Relaxed structures: P4/nmm LaOF(001) on R-3m CuCrO2(1-102)

2 cells of LaOF(001) on 2 of CuCrO2(1-102), with [1-10] along [11-20]; the film is strained by +3.9% and +3.5% in the plane and −2.5% along its normal. The learned potential PET-MAD placed the film on the substrate, for up to three pairs of terminations. DFT then relaxed up to 6 Å on each side of the interface, with the rest of the substrate held and the rest of the film rigid, and the same atoms of each slab alone.

The interface (16 Cr, 16 Cu, 16 F, 16 La and 48 O atoms), relaxed in r2SCAN+rVV10:
112
Lattice="5.9385 0 0 0 5.962 0 0 0 56" pbc="T T F"
O 0.002 3.904 7.247
O 2.971 3.904 7.247
Cr 1.486 2.896 7.835
Cr 4.455 2.896 7.835
Cu 0.001 5.671 7.817
Cu 2.971 5.671 7.817
O 2.968 1.534 8.21
O 5.937 1.534 8.21
O 1.485 3.154 9.752
O 4.454 3.154 9.752
Cr 2.968 1.928 10.193
Cr 5.938 1.928 10.193
Cu 1.486 4.929 10.245
Cu 4.455 4.929 10.245
O 1.484 0.74 10.726
O 4.453 0.74 10.726
O 0 2.414 12.137
O 2.969 2.414 12.137
Cr 1.485 1.199 12.652
Cr 4.454 1.199 12.652
Cu 0 4.18 12.652
Cu 2.969 4.18 12.652
O 0 5.946 13.167
O 2.969 5.946 13.167
O 1.485 1.718 14.569
O 4.454 1.718 14.569
Cr 0 0.502 15.084
Cr 2.969 0.502 15.084
Cu 1.485 3.484 15.084
Cu 4.454 3.484 15.084
O 1.485 5.25 15.598
O 4.454 5.25 15.598
O 0 1.021 17.001
O 2.969 1.021 17.001
Cu 0 2.787 17.516
Cu 2.969 2.787 17.516
Cr 1.485 5.768 17.516
Cr 4.454 5.768 17.516
O 0 4.553 18.03
O 2.969 4.553 18.03
O 1.485 0.324 19.433
O 4.454 0.324 19.433
Cu 1.485 2.09 19.947
Cu 4.454 2.09 19.947
Cr 0 5.071 19.947
Cr 2.969 5.071 19.947
O 1.485 3.855 20.457
O 4.455 3.856 20.461
O 0.006 5.58 21.862
O 2.972 5.58 21.861
Cu 2.981 1.382 22.383
Cu 5.936 1.382 22.384
Cr 1.489 4.366 22.376
Cr 4.458 4.376 22.385
O 2.981 3.15 22.894
O 5.937 3.15 22.896
O 1.494 4.899 24.272
O 4.46 4.904 24.284
Cu 1.495 0.756 24.648
Cu 4.46 0.752 24.736
Cr 0.021 3.649 24.796
Cr 2.965 3.642 24.796
O 1.49 2.457 25.313
O 4.465 2.479 25.422
F 0.014 4.507 26.565
F 2.981 4.47 26.573
La 4.502 3.023 27.939
La 1.532 5.88 27.974
O 0.049 1.474 29.069
O 3.015 1.474 29.066
O 0.069 4.47 29.234
O 3.02 4.47 29.235
La 4.51 0.003 30.364
La 1.54 2.956 30.361
F 0.063 1.481 31.987
F 3.033 1.48 31.987
F 0.064 4.461 31.987
F 3.032 4.462 31.987
La 4.517 2.971 33.605
La 1.548 5.952 33.605
O 0.064 1.48 34.812
O 3.032 1.481 34.814
O 0.063 4.462 34.814
O 3.033 4.461 34.812
La 1.549 2.971 36.022
La 4.518 5.952 36.022
F 0.063 1.481 37.639
F 3.033 1.48 37.639
F 0.064 4.461 37.639
F 3.032 4.462 37.639
La 4.517 2.971 39.257
La 1.548 5.952 39.257
O 0.064 1.48 40.464
O 3.032 1.481 40.466
O 0.063 4.462 40.466
O 3.033 4.461 40.464
La 1.549 2.971 41.673
La 4.518 5.952 41.673
F 0.063 1.481 43.291
F 3.033 1.48 43.291
F 0.064 4.461 43.291
F 3.032 4.462 43.291
La 4.513 2.972 44.935
La 1.544 5.953 44.935
O 3.034 1.484 46.012
O 0.065 4.465 46.012
O 0.068 1.481 46.288
O 3.038 4.462 46.288
La 1.553 2.974 47.371
La 4.523 5.955 47.371
F 3.056 1.508 48.713
F 0.087 4.489 48.713

The strained slab of P4/nmm LaOF(001) alone (16 F, 16 La and 16 O atoms), relaxed in r2SCAN+rVV10:
48
Lattice="5.9385 0 0 0 5.962 0 0 0 35.84" pbc="T T F"
F 0.112 1.499 6.891
F 3.076 4.484 6.89
La 4.55 2.979 8.201
La 1.581 5.959 8.201
O 3.064 1.486 9.277
O 0.096 4.467 9.276
O 0.092 1.488 9.558
O 3.067 4.464 9.559
La 1.578 2.978 10.638
La 4.546 5.959 10.639
F 0.089 1.486 12.267
F 3.059 1.485 12.267
F 0.09 4.466 12.267
F 3.058 4.467 12.267
La 4.544 2.976 13.884
La 1.575 5.957 13.884
O 0.09 1.485 15.092
O 3.059 1.486 15.093
O 0.089 4.467 15.093
O 3.059 4.466 15.092
La 1.575 2.977 16.301
La 4.544 5.958 16.301
F 0.089 1.486 17.919
F 3.059 1.485 17.919
F 0.09 4.466 17.919
F 3.058 4.467 17.919
La 4.544 2.976 19.536
La 1.575 5.957 19.536
O 0.09 1.485 20.744
O 3.059 1.486 20.745
O 0.089 4.467 20.745
O 3.059 4.466 20.744
La 1.575 2.977 21.953
La 4.544 5.958 21.953
F 0.089 1.486 23.57
F 3.059 1.485 23.571
F 0.09 4.466 23.571
F 3.058 4.467 23.57
La 4.54 2.977 25.214
La 1.571 5.958 25.214
O 3.061 1.489 26.292
O 0.091 4.47 26.292
O 0.095 1.486 26.568
O 3.064 4.467 26.568
La 1.58 2.979 27.65
La 4.549 5.96 27.65
F 3.083 1.513 28.992
F 0.114 4.494 28.992
